Relaxed structures from a DFT study of interstitial C near the interface of SiO2 on the polar faces of 4H-SiC

They can include metastable forms and reference structures, such as a clean host or a free molecule. Learned potentials proposed many of the starting structures, and made any amorphous part.

A periodic cell (C92H8O63Si120, charge +2), relaxed in r2SCAN:
283
Lattice="11.0972 0 0 -0.4268 11.089 0 -0.8096 0.6209 25.9901" pbc="T T T"
C 4.057 4.641 0.523
C 3.167 7.629 0.637
C 7.953 1.042 0.74
C 4.919 1.644 0.654
C 0.966 5.305 0.731
C 6.154 6.867 0.707
C 8.274 9.025 0.714
C 10.843 0.113 0.767
C 1.88 2.386 0.764
C 10.008 3.054 0.786
C 7.027 3.892 0.783
C 9.176 6.066 0.825
C 0.177 8.29 0.809
C 5.295 9.818 0.795
C 2.309 10.561 0.762
Si 3.617 2.905 1.246
Si 2.748 5.858 1.179
Si 6.589 2.178 1.349
Si 5.736 5.133 1.304
Si 4.873 8.087 1.342
Si 1.889 8.819 1.348
Si 7.027 10.322 1.276
Si 1.453 0.664 1.381
Si 0.6 3.582 1.385
Si 8.732 4.318 1.397
Si -0.231 6.587 1.44
Si 7.849 7.32 1.362
Si 9.979 9.5 1.385
Si 4.025 11.046 1.365
Si 9.626 1.367 1.497
C 2.746 5.844 3.135
C 6.59 2.152 3.239
C 3.615 2.901 3.172
C 5.726 5.112 3.205
C 7.872 7.317 3.245
C 4.875 8.07 3.226
C 1.901 8.804 3.238
C 7.03 10.311 3.199
C 4.03 11.038 3.245
C 1.464 0.67 3.263
C 9.598 1.389 3.334
C 0.614 3.611 3.267
C 8.732 4.355 3.271
C -0.226 6.571 3.296
C 9.997 9.521 3.267
Si 5.306 3.387 3.845
Si 2.334 4.127 3.825
Si 4.445 6.34 3.829
Si 6.59 8.569 3.841
Si 6.167 0.43 3.861
Si 3.18 1.18 3.856
Si 0.206 1.897 3.92
Si 8.294 2.632 3.892
Si 10.441 4.843 3.896
Si 7.435 5.593 3.861
Si 1.492 7.071 3.856
Si 9.579 7.803 3.892
Si 3.603 9.306 3.865
Si 0.617 10.027 3.88
Si 8.723 10.752 3.899
C 2.337 4.124 5.744
C 4.453 6.338 5.739
C 6.592 8.56 5.746
C 6.169 0.418 5.759
C 3.183 1.173 5.763
C 0.2 1.897 5.8
C 8.294 2.631 5.78
C 5.31 3.38 5.752
C 10.439 4.847 5.782
C 7.441 5.592 5.759
C 1.489 7.07 5.759
C 9.584 7.804 5.779
C 3.607 9.301 5.762
C 0.623 10.03 5.777
C 8.724 10.757 5.785
Si 1.483 0.669 6.398
Si 9.58 1.398 6.386
Si 6.583 2.14 6.379
Si 3.609 2.893 6.385
Si 0.635 3.627 6.387
Si 8.726 4.359 6.379
Si 5.73 5.107 6.368
Si 2.761 5.841 6.386
Si -0.222 6.574 6.381
Si 7.868 7.321 6.371
Si 4.884 8.063 6.37
Si 1.907 8.796 6.386
Si 10.012 9.531 6.391
Si 7.014 10.275 6.388
Si 4.035 11.024 6.382
C 1.485 0.673 8.295
C 9.581 1.398 8.273
C 6.58 2.133 8.277
C 3.61 2.888 8.294
C 0.638 3.627 8.279
C 8.73 4.354 8.269
C 5.732 5.107 8.264
C 2.761 5.838 8.292
C -0.219 6.575 8.272
C 7.87 7.322 8.261
C 4.887 8.06 8.271
C 1.908 8.794 8.281
C 10.015 9.534 8.279
C 7.015 10.275 8.284
C 4.034 11.017 8.285
Si 7.874 0.911 8.894
Si 4.873 1.647 8.921
Si 1.908 2.404 8.93
Si 10.033 3.119 8.871
Si 7.004 3.864 8.86
Si 4.038 4.609 8.925
Si 1.057 5.344 8.918
Si 9.16 6.092 8.861
Si 6.164 6.83 8.893
Si 3.189 7.564 8.916
Si 0.201 8.3 8.895
Si 8.303 9.044 8.891
Si 5.308 9.78 8.91
Si 2.331 10.518 8.909
Si -0.655 11.262 8.887
C 7.001 3.85 10.741
C 9.158 6.082 10.745
C 7.879 0.912 10.812
C 10.041 3.107 10.765
C 4.051 4.61 10.849
C 1.058 5.341 10.834
C 6.169 6.831 10.796
C 3.193 7.565 10.831
C 0.198 8.294 10.788
C 8.307 9.045 10.786
C 5.309 9.779 10.821
C 2.325 10.518 10.804
C -0.647 11.262 10.784
C 4.859 1.639 10.86
C 1.907 2.416 10.853
Si 8.728 4.335 11.243
Si 1.485 0.675 11.411
Si 9.61 1.392 11.377
Si 6.573 2.139 11.378
Si 5.779 5.105 11.416
Si -0.241 6.568 11.396
Si 7.883 7.311 11.382
Si 1.898 8.796 11.423
Si 10.024 9.537 11.382
Si 7.021 10.263 11.416
Si 3.604 2.905 11.508
Si 0.61 3.633 11.484
Si 2.769 5.843 11.464
Si 4.899 8.059 11.46
Si 4.014 10.981 11.469
C 8.719 4.269 13.068
C 1.485 0.684 13.27
C 5.841 5.105 13.317
C -0.269 6.561 13.28
C 7.916 7.306 13.261
C 1.881 8.797 13.31
C 10.034 9.563 13.254
C 7.023 10.264 13.308
C 9.617 1.381 13.395
C 6.568 2.117 13.351
C 2.786 5.858 13.379
C 4.918 8.055 13.411
C 4.007 10.96 13.4
Si 8.3 2.603 13.537
C 3.608 2.923 13.489
C 0.564 3.649 13.464
Si 9.615 7.841 13.835
Si 6.148 0.365 13.927
Si 10.249 4.892 13.943
Si 7.65 5.554 13.889
Si 4.546 6.31 13.93
Si 1.427 7.078 13.907
Si 6.659 8.524 13.949
Si 0.628 10.051 13.899
Si 8.733 10.731 13.91
Si 3.171 1.144 13.97
Si 0.249 1.882 14.009
Si 5.368 3.431 13.979
Si 3.553 9.203 14.048
Si 2.267 4.194 14.069
C 8.919 5.187 15.373
H 1.252 7.13 15.356
O 9.565 8.008 15.465
O 6.087 0.406 15.551
O 2.976 1.018 15.604
O 0.444 1.654 15.647
O 5.612 3.653 15.621
O 4.774 6.184 15.571
O 6.986 8.556 15.585
O 0.679 10.212 15.55
O 8.707 10.538 15.551
O 2.04 4.452 15.696
O 3.351 8.927 15.681
H 8.661 4.191 15.766
Si 8.476 9.022 16.118
Si 1.538 0.554 16.225
H 9.085 5.856 16.211
Si 5.203 4.949 16.515
Si 6.145 0.63 17.113
Si 2.434 5.109 17.124
O 2.439 6.723 17.12
Si 3.076 8.219 17.132
O 7.326 1.722 17.42
O 3.934 4.546 17.432
O 4.79 1.343 17.704
O 6.272 5.367 17.673
O 8.712 8.952 17.686
O 1.686 0.428 17.837
O 4.523 8.091 17.844
O 6.018 10.322 17.854
C 10.012 0.755 18.106
O 10.298 1.846 18.105
O 2.113 9.102 18.093
O 1.567 4.553 18.37
O 8.5 3.84 18.549
O 8.96 6.513 18.726
Si 5.552 8.996 18.677
Si 7.571 2.556 18.758
Si 8.388 8.023 18.95
Si 1.521 10.338 18.957
Si 4.627 2.115 19.106
O 5.961 3.24 19.135
O 6.775 8.023 19.084
Si 5.952 5.01 19.235
O 3.236 2.797 19.419
Si 8.714 5.144 19.532
Si 1.979 3.781 19.741
O 0.123 10.05 19.705
H 4.704 5.44 19.837
O 7.961 1.581 19.935
O 4.862 9.51 20.027
O 2.575 10.746 20.146
O 7.217 5.28 20.196
O 5.11 1.127 20.257
O 0.672 2.985 20.273
O 9.064 8.632 20.259
O 9.87 4.827 20.577
Si 4.11 10.754 20.705
Si -1.002 9.735 20.83
O 2.466 4.78 20.93
O 9.212 11.04 21.222
Si -0.437 3.6 21.313
Si 8.647 1.215 21.372
O 9.573 2.496 21.72
O 1.02 6.776 21.778
O -0.288 9.084 22.119
Si 1.649 5.349 22.229
O 4.551 10.711 22.248
O 7.376 0.977 22.341
O 0.429 4.279 22.511
Si 0.153 7.692 22.802
O 9.936 6.817 23.212
Si 5.623 11.553 23.157
O 2.52 5.608 23.555
O 5.202 1.611 23.86
O 8.836 4.46 24.093
O 1.105 7.964 24.08
O 4.027 3.717 24.205
O 9.758 2.031 24.311
O 5.081 5.988 24.325
O 3.925 8.177 24.273
O 6.667 8.256 24.276
O 2.396 10.127 24.338
O 8.687 10.388 24.327
O -0.013 11.228 24.336
O 2.598 1.586 24.368
O 6.133 10.655 24.371
Si 9.574 5.885 24.485
Si 3.668 5.201 24.637
Si 4.034 2.231 24.769
Si 5.316 7.516 24.831
Si 2.437 8.572 24.783
Si 7.311 9.667 24.859
Si 1.488 11.317 24.911
Si 9.624 11.627 24.897
Si 8.796 3.125 25.051
O 7.445 2.139 25.329
O -0.103 5.683 25.287
O 8.523 6.759 25.363
H 0.993 3.019 25.659
H 6.252 4.506 25.678
H -0.652 8.865 25.704
H 4.447 10.445 25.693

A periodic cell (C92H8O63Si120, charge -2), relaxed in r2SCAN:
283
Lattice="11.0972 0 0 -0.4268 11.089 0 -0.8096 0.6209 25.9901" pbc="T T T"
C 4.054 4.646 0.503
C 4.928 1.644 0.639
C 3.162 7.64 0.629
C 7.953 1.059 0.739
C 0.965 5.311 0.73
C 6.153 6.875 0.7
C 8.272 9.038 0.708
C 10.844 0.121 0.759
C 1.882 2.395 0.754
C 10.004 3.066 0.778
C 7.021 3.904 0.78
C 9.174 6.078 0.813
C 0.175 8.3 0.804
C 5.296 9.826 0.782
C 2.309 10.575 0.757
Si 3.622 2.909 1.233
Si 2.751 5.864 1.175
Si 5.724 5.142 1.303
Si 4.87 8.095 1.34
Si 1.887 8.832 1.344
Si 7.026 10.333 1.277
Si 1.448 0.677 1.382
Si 6.582 2.189 1.354
Si 0.597 3.584 1.386
Si 8.728 4.328 1.387
Si -0.235 6.596 1.438
Si 7.845 7.333 1.357
Si 9.975 9.512 1.382
Si 4.026 11.056 1.361
Si 9.632 1.376 1.495
C 2.739 5.848 3.126
C 6.578 2.158 3.235
C 3.605 2.904 3.164
C 5.714 5.12 3.199
C 7.862 7.324 3.237
C 4.864 8.081 3.219
C 1.893 8.811 3.231
C 7.021 10.315 3.193
C 4.023 11.045 3.239
C 1.456 0.673 3.26
C 9.586 1.397 3.329
C 0.605 3.616 3.261
C 8.722 4.361 3.26
C -0.236 6.581 3.287
C 9.988 9.531 3.262
Si 5.295 3.391 3.841
Si 2.323 4.13 3.823
Si 4.433 6.349 3.821
Si 6.575 8.577 3.837
Si 6.159 0.432 3.861
Si 3.17 1.182 3.859
Si 0.195 1.9 3.912
Si 8.281 2.634 3.892
Si 10.433 4.849 3.89
Si 7.423 5.597 3.858
Si 1.483 7.074 3.852
Si 9.568 7.81 3.889
Si 3.593 9.314 3.867
Si 0.608 10.031 3.882
Si 8.708 10.76 3.897
C 5.291 3.376 5.745
C 2.325 4.12 5.737
C 7.421 5.592 5.748
C 4.434 6.339 5.729
C 1.474 7.069 5.748
C 6.569 8.559 5.739
C 6.149 0.413 5.755
C 3.165 1.167 5.763
C 0.181 1.892 5.792
C 8.276 2.629 5.771
C 10.422 4.846 5.77
C 9.563 7.804 5.771
C 3.588 9.299 5.762
C 0.602 10.024 5.777
C 8.704 10.751 5.779
Si 1.463 0.665 6.407
Si 9.558 1.393 6.387
Si 6.565 2.135 6.383
Si 3.593 2.888 6.392
Si 0.621 3.625 6.383
Si 8.706 4.359 6.376
Si 5.709 5.107 6.366
Si 2.743 5.841 6.386
Si -0.236 6.576 6.375
Si 7.843 7.324 6.368
Si 4.864 8.064 6.377
Si 1.888 8.795 6.395
Si 9.99 9.528 6.402
Si 6.994 10.275 6.399
Si 4.017 11.022 6.396
C 7.839 7.335 8.245
C 1.459 0.672 8.296
C 9.555 1.396 8.259
C 6.558 2.13 8.267
C 3.594 2.889 8.293
C 0.624 3.632 8.261
C 8.708 4.362 8.253
C 5.703 5.115 8.252
C 2.741 5.846 8.285
C -0.235 6.588 8.25
C 4.864 8.068 8.275
C 1.886 8.799 8.286
C 9.989 9.539 8.286
C 6.991 10.282 8.292
C 4.014 11.025 8.294
Si 6.969 3.861 8.847
Si 9.141 6.118 8.836
Si 7.851 0.921 8.922
Si 1.889 2.405 8.932
Si 10.017 3.112 8.855
Si 4.011 4.611 8.933
Si 1.033 5.354 8.912
Si 6.139 6.835 8.901
Si 3.166 7.57 8.931
Si 0.177 8.308 8.912
Si 8.274 9.05 8.911
Si 5.284 9.789 8.935
Si 2.312 10.525 8.926
Si -0.687 11.271 8.913
Si 4.86 1.654 8.955
C 10.025 3.106 10.712
C 6.959 3.854 10.698
C 9.138 6.127 10.684
C 7.854 0.929 10.83
C 1.884 2.416 10.833
C 4.011 4.611 10.842
C 1.031 5.36 10.814
C 6.138 6.835 10.799
C 3.165 7.577 10.841
C 0.17 8.306 10.802
C 8.27 9.052 10.803
C 5.28 9.79 10.841
C 2.306 10.527 10.812
C -0.693 11.281 10.798
C 4.854 1.653 10.886
Si 8.706 4.361 11.116
Si 1.449 0.676 11.417
Si 0.581 3.641 11.449
Si 5.744 5.095 11.409
Si -0.28 6.571 11.408
Si 7.856 7.306 11.401
Si 9.988 9.553 11.409
Si 9.565 1.434 11.46
Si 6.581 2.167 11.468
Si 3.571 2.897 11.531
Si 2.739 5.851 11.474
Si 4.873 8.066 11.487
Si 1.868 8.811 11.453
Si 6.992 10.285 11.451
Si 3.99 11.004 11.514
C 8.707 4.342 12.839
C 1.446 0.674 13.25
C 5.786 5.076 13.288
C -0.312 6.544 13.307
C 7.872 7.274 13.294
C 1.84 8.81 13.336
C 9.984 9.566 13.272
C 6.987 10.282 13.333
C 9.566 1.462 13.427
C 6.596 2.175 13.398
C 0.542 3.659 13.366
C 2.755 5.862 13.383
C 4.887 8.055 13.435
C 3.981 10.983 13.442
C 3.547 2.908 13.5
Si 7.61 5.441 13.82
Si 8.341 2.877 13.905
Si 10.173 4.797 13.853
Si 4.528 6.294 13.947
Si 1.39 7.08 13.923
Si 9.569 7.826 13.852
Si 0.572 10.079 13.941
Si 8.699 10.789 13.93
Si 6.135 0.426 13.983
Si 0.23 1.91 13.957
Si 5.317 3.402 13.978
Si 6.634 8.529 13.978
Si 3.087 1.127 14.061
Si 2.215 4.188 14.055
Si 3.52 9.222 14.078
C 8.707 4.406 15.162
H 1.223 7.132 15.371
O 0.564 1.878 15.534
O 9.511 7.947 15.484
O 6.053 0.421 15.601
O 2.825 0.946 15.649
O 5.518 3.606 15.61
O 4.781 6.141 15.579
O 6.96 8.547 15.613
O 0.537 10.259 15.569
O 8.658 10.516 15.552
O 1.976 4.476 15.676
O 3.298 8.915 15.698
Si 8.462 9.012 16.131
H 8.7 4.434 16.248
Si 1.278 0.593 16.404
Si 5.185 4.887 16.538
Si 2.404 5.093 17.112
O 2.457 6.704 17.11
Si 6.254 0.724 17.16
Si 3.074 8.207 17.156
O -0.276 0.572 17.325
O 7.529 1.692 17.32
O 3.884 4.523 17.427
H -0.071 2.588 17.712
O 6.277 5.246 17.673
O 8.745 8.955 17.697
O 4.951 1.482 17.768
C 10.37 1.721 17.793
O 4.551 8.14 17.813
O 6.072 10.369 17.875
O 1.612 11.457 17.897
O 2.089 8.973 18.184
Si 8.709 2.114 18.359
O 1.524 4.551 18.364
O 8.741 3.752 18.544
Si 5.599 9.026 18.649
O 8.985 6.47 18.7
Si 8.419 7.976 18.931
O 6.806 8.025 19.049
Si 1.576 10.287 18.996
Si 4.598 2.189 19.179
Si 5.91 5.012 19.275
O 3.047 2.606 19.354
O 5.528 3.459 19.479
Si 8.732 5.063 19.484
Si 1.927 3.699 19.698
H 4.856 5.905 19.746
O 0.118 10.056 19.673
O 8.171 1.415 19.756
O 4.923 9.504 20.023
O 7.26 5.236 20.144
O 4.991 1.106 20.306
O 0.581 2.986 20.255
O 9.091 8.596 20.252
O 2.557 10.545 20.292
O 9.839 4.87 20.643
Si 4.113 10.704 20.717
Si -0.972 9.709 20.804
O 2.454 4.674 20.914
Si 8.681 1.165 21.259
Si -0.497 3.602 21.31
O 9.267 10.986 21.314
O 9.529 2.479 21.718
O 1.049 6.71 21.766
O -0.225 9.039 22.08
O 7.373 0.949 22.219
Si 1.652 5.265 22.199
O 4.59 10.631 22.262
O 0.413 4.232 22.521
Si 0.191 7.653 22.766
Si 5.654 11.543 23.088
O 9.958 6.814 23.204
O 2.526 5.534 23.532
O 5.212 1.589 23.809
O 8.833 4.474 24.09
O 1.136 7.93 24.056
O 4.111 3.718 24.217
O 9.743 2.04 24.316
O 5.078 6.01 24.309
O 3.926 8.198 24.273
O 6.659 8.28 24.273
O 2.377 10.131 24.33
O 8.718 10.375 24.334
O 6.188 10.706 24.348
O -0.003 11.266 24.328
O 2.621 1.598 24.359
Si 9.582 5.893 24.475
Si 3.68 5.191 24.622
Si 4.075 2.22 24.749
Si 5.313 7.533 24.828
Si 2.433 8.578 24.777
Si 7.321 9.687 24.852
Si 1.496 11.338 24.908
Si 9.628 11.638 24.891
Si 8.784 3.139 25.047
O 7.422 2.176 25.323
O -0.103 5.685 25.286
O 8.533 6.78 25.349
H 0.99 3.028 25.649
H 6.244 4.51 25.676
H -0.657 8.876 25.699
H 4.452 10.458 25.68

A periodic cell (C92H8O63Si120), relaxed in r2SCAN:
283
Lattice="11.0972 0 0 -0.4268 11.089 0 -0.8096 0.6209 25.9901" pbc="T T T"
C 4.072 4.633 0.501
C 4.947 1.632 0.635
C 3.183 7.621 0.629
C 7.973 1.037 0.732
C 0.981 5.297 0.725
C 6.17 6.859 0.695
C 8.287 9.025 0.693
C 2.331 10.556 0.749
C 10.863 0.107 0.757
C 1.898 2.378 0.75
C 10.024 3.048 0.781
C 7.044 3.886 0.772
C 9.191 6.062 0.816
C 0.194 8.285 0.797
C 5.317 9.811 0.772
Si 3.638 2.894 1.224
Si 2.764 5.849 1.167
Si 6.608 2.171 1.342
Si 5.749 5.126 1.289
Si 7.864 7.319 1.348
Si 4.89 8.082 1.329
Si 1.906 8.815 1.337
Si 7.045 10.317 1.264
Si 1.472 0.657 1.371
Si 0.617 3.574 1.378
Si 8.747 4.313 1.389
Si -0.216 6.581 1.431
Si 9.994 9.495 1.371
Si 4.047 11.04 1.351
Si 9.645 1.36 1.49
C 2.759 5.838 3.121
C 6.604 2.146 3.229
C 3.629 2.893 3.154
C 5.737 5.107 3.189
C 7.884 7.315 3.23
C 4.888 8.068 3.212
C 1.913 8.801 3.225
C 7.043 10.307 3.185
C 4.045 11.031 3.232
C 1.478 0.663 3.252
C 9.611 1.382 3.324
C 0.628 3.603 3.256
C 8.744 4.35 3.26
C -0.213 6.567 3.284
C 10.008 9.516 3.252
Si 3.194 1.173 3.849
Si 5.318 3.381 3.837
Si 2.349 4.12 3.816
Si 4.457 6.336 3.818
Si 1.505 7.067 3.846
Si 6.6 8.566 3.833
Si 6.18 0.424 3.855
Si 0.219 1.89 3.915
Si 8.307 2.626 3.886
Si 10.454 4.838 3.888
Si 7.446 5.589 3.851
Si 9.59 7.8 3.884
Si 3.615 9.302 3.858
Si 0.627 10.022 3.874
Si 8.735 10.745 3.893
C 6.176 0.411 5.748
C 5.319 3.374 5.738
C 2.35 4.119 5.729
C 7.449 5.59 5.742
C 4.46 6.337 5.723
C 1.5 7.068 5.742
C 6.597 8.56 5.732
C 3.19 1.167 5.753
C 0.207 1.891 5.79
C 8.303 2.625 5.766
C 10.45 4.843 5.766
C 9.591 7.802 5.766
C 3.614 9.299 5.753
C 0.628 10.024 5.769
C 8.731 10.749 5.774
Si 1.488 0.663 6.401
Si 9.585 1.389 6.385
Si 6.592 2.132 6.375
Si 3.619 2.887 6.383
Si 0.646 3.622 6.38
Si 8.734 4.355 6.371
Si 5.736 5.105 6.358
Si 2.769 5.838 6.378
Si -0.21 6.573 6.369
Si 7.871 7.322 6.361
Si 4.89 8.061 6.366
Si 1.913 8.793 6.385
Si 10.017 9.526 6.397
Si 7.021 10.273 6.393
Si 4.043 11.021 6.386
C 8.735 4.352 8.248
C 5.731 5.106 8.241
C -0.208 6.576 8.245
C 7.867 7.327 8.237
C 1.483 0.666 8.291
C 9.582 1.386 8.258
C 6.586 2.122 8.259
C 3.618 2.881 8.283
C 0.648 3.622 8.258
C 2.763 5.836 8.277
C 4.89 8.059 8.261
C 1.911 8.793 8.275
C 10.016 9.531 8.281
C 7.019 10.276 8.284
C 4.038 11.017 8.283
Si 6.997 3.853 8.84
Si 9.166 6.108 8.828
Si 7.878 0.914 8.918
Si 4.887 1.648 8.94
Si 1.915 2.396 8.927
Si 10.043 3.101 8.854
Si 4.037 4.603 8.918
Si 1.056 5.34 8.911
Si 6.167 6.826 8.886
Si 3.191 7.561 8.913
Si 0.201 8.296 8.902
Si 8.3 9.042 8.904
Si 5.312 9.779 8.918
Si 2.335 10.518 8.915
Si -0.66 11.262 8.911
C 10.052 3.088 10.716
C 6.986 3.844 10.692
C 9.163 6.112 10.677
C 7.88 0.918 10.831
C 1.911 2.403 10.835
C 4.039 4.604 10.826
C 1.052 5.335 10.821
C 6.166 6.824 10.782
C 3.191 7.561 10.818
C 0.194 8.29 10.792
C 8.296 9.042 10.799
C 5.309 9.778 10.82
C 2.329 10.519 10.804
C -0.666 11.269 10.804
C 4.883 1.647 10.87
Si 8.734 4.348 11.113
Si 1.474 0.669 11.419
Si 5.772 5.088 11.394
Si -0.256 6.554 11.401
Si 7.882 7.293 11.387
Si 1.897 8.794 11.422
Si 10.015 9.537 11.403
Si 7.016 10.275 11.443
Si 9.59 1.419 11.466
Si 6.608 2.16 11.46
Si 3.604 2.897 11.508
Si 0.604 3.613 11.465
Si 2.763 5.838 11.456
Si 4.898 8.053 11.458
Si 4.024 10.993 11.479
C 8.738 4.33 12.838
C 1.479 0.669 13.275
C 5.814 5.078 13.276
C -0.286 6.526 13.303
C 7.897 7.265 13.279
C 1.877 8.791 13.297
C 10.016 9.55 13.274
C 7.008 10.273 13.331
C 6.62 2.174 13.397
C 0.561 3.613 13.417
C 2.778 5.852 13.361
C 4.908 8.046 13.396
C 4.021 10.975 13.398
C 9.586 1.441 13.452
C 3.586 2.918 13.478
Si 7.636 5.435 13.806
Si 9.591 7.805 13.849
Si 8.359 2.872 13.901
Si 10.196 4.786 13.863
Si 4.546 6.292 13.923
Si 1.418 7.068 13.902
Si 6.646 8.514 13.95
Si 0.618 10.038 13.899
Si 8.718 10.761 13.935
Si 6.162 0.427 13.978
Si 3.167 1.139 13.967
Si 0.232 1.861 14.027
Si 5.354 3.414 13.982
Si 2.238 4.19 14.046
Si 3.556 9.214 14.029
C 8.719 4.412 15.161
H 1.258 7.149 15.349
O 9.513 7.916 15.481
O 0.683 10.197 15.549
O 6.019 0.462 15.598
O 2.988 1.003 15.599
O 5.543 3.646 15.614
O 4.769 6.163 15.556
O 6.939 8.521 15.586
O 8.68 10.466 15.553
O 0.467 1.646 15.675
O 1.955 4.493 15.656
O 3.338 8.952 15.652
Si 8.435 8.956 16.12
Si 1.56 0.532 16.231
H 8.705 4.466 16.248
Si 5.168 4.927 16.537
Si 2.387 5.139 17.083
O 2.481 6.751 17.081
Si 3.129 8.238 17.107
Si 6.144 0.794 17.161
O 7.344 1.858 17.339
O 3.848 4.52 17.382
H 9.72 2.392 17.636
O 6.185 5.367 17.711
O 8.66 8.872 17.684
O 4.81 1.498 17.779
O 4.599 8.185 17.76
O 9.72 11.13 17.828
O 1.332 11.448 17.835
O 6.045 10.464 17.887
O 2.181 9.07 18.124
O 1.482 4.644 18.327
Si 8.461 2.406 18.361
C -0.566 0.722 18.644
O 8.361 3.965 18.717
Si 5.55 9.121 18.654
O 8.873 6.543 18.873
Si 8.329 8.052 19.014
Si 1.557 10.285 18.979
Si 4.484 2.275 19.174
O 6.731 8.157 19.168
O 2.909 2.633 19.32
Si 5.73 5.138 19.296
O 5.399 3.561 19.451
O 8.258 1.503 19.714
Si 1.824 3.776 19.663
Si 8.485 5.219 19.708
H 4.607 5.989 19.678
O 0.172 9.886 19.715
O 4.775 9.606 19.965
O 0.405 3.179 20.171
O 2.497 10.73 20.231
O 4.944 1.234 20.321
O 6.988 5.449 20.285
O 9.019 8.708 20.301
Si 4.053 10.828 20.7
O 9.598 4.941 20.835
O 2.41 4.69 20.895
Si -0.964 9.719 20.863
Si 8.706 1.204 21.244
Si -0.595 3.696 21.349
O 9.335 11.058 21.307
O 9.503 2.514 21.765
O 1.04 6.738 21.769
O 7.372 0.93 22.149
Si 1.64 5.288 22.195
O -0.255 9.054 22.151
O 4.547 10.697 22.234
O 0.386 4.275 22.524
Si 0.185 7.655 22.796
Si 5.663 11.553 23.056
O 9.955 6.809 23.219
O 2.535 5.541 23.518
O 5.267 1.61 23.818
O 8.838 4.457 24.097
O 1.139 7.91 24.082
O 4.091 3.705 24.21
O 2.657 1.565 24.349
O 9.783 2.034 24.32
O 5.095 5.987 24.31
O 3.943 8.172 24.268
O 6.68 8.259 24.271
O 2.397 10.104 24.326
O 8.734 10.37 24.329
O 6.2 10.681 24.292
O 0.019 11.247 24.326
Si 9.588 5.875 24.478
Si 3.686 5.184 24.607
Si 4.099 2.209 24.738
Si 5.333 7.512 24.817
Si 2.452 8.554 24.774
Si 7.333 9.676 24.83
Si 1.519 11.314 24.896
Si 9.651 11.626 24.883
Si 8.811 3.12 25.046
O 7.461 2.139 25.324
O -0.093 5.661 25.286
O 8.539 6.755 25.356
H 1.004 3.01 25.645
H 6.268 4.496 25.667
H -0.637 8.859 25.692
H 4.476 10.441 25.669
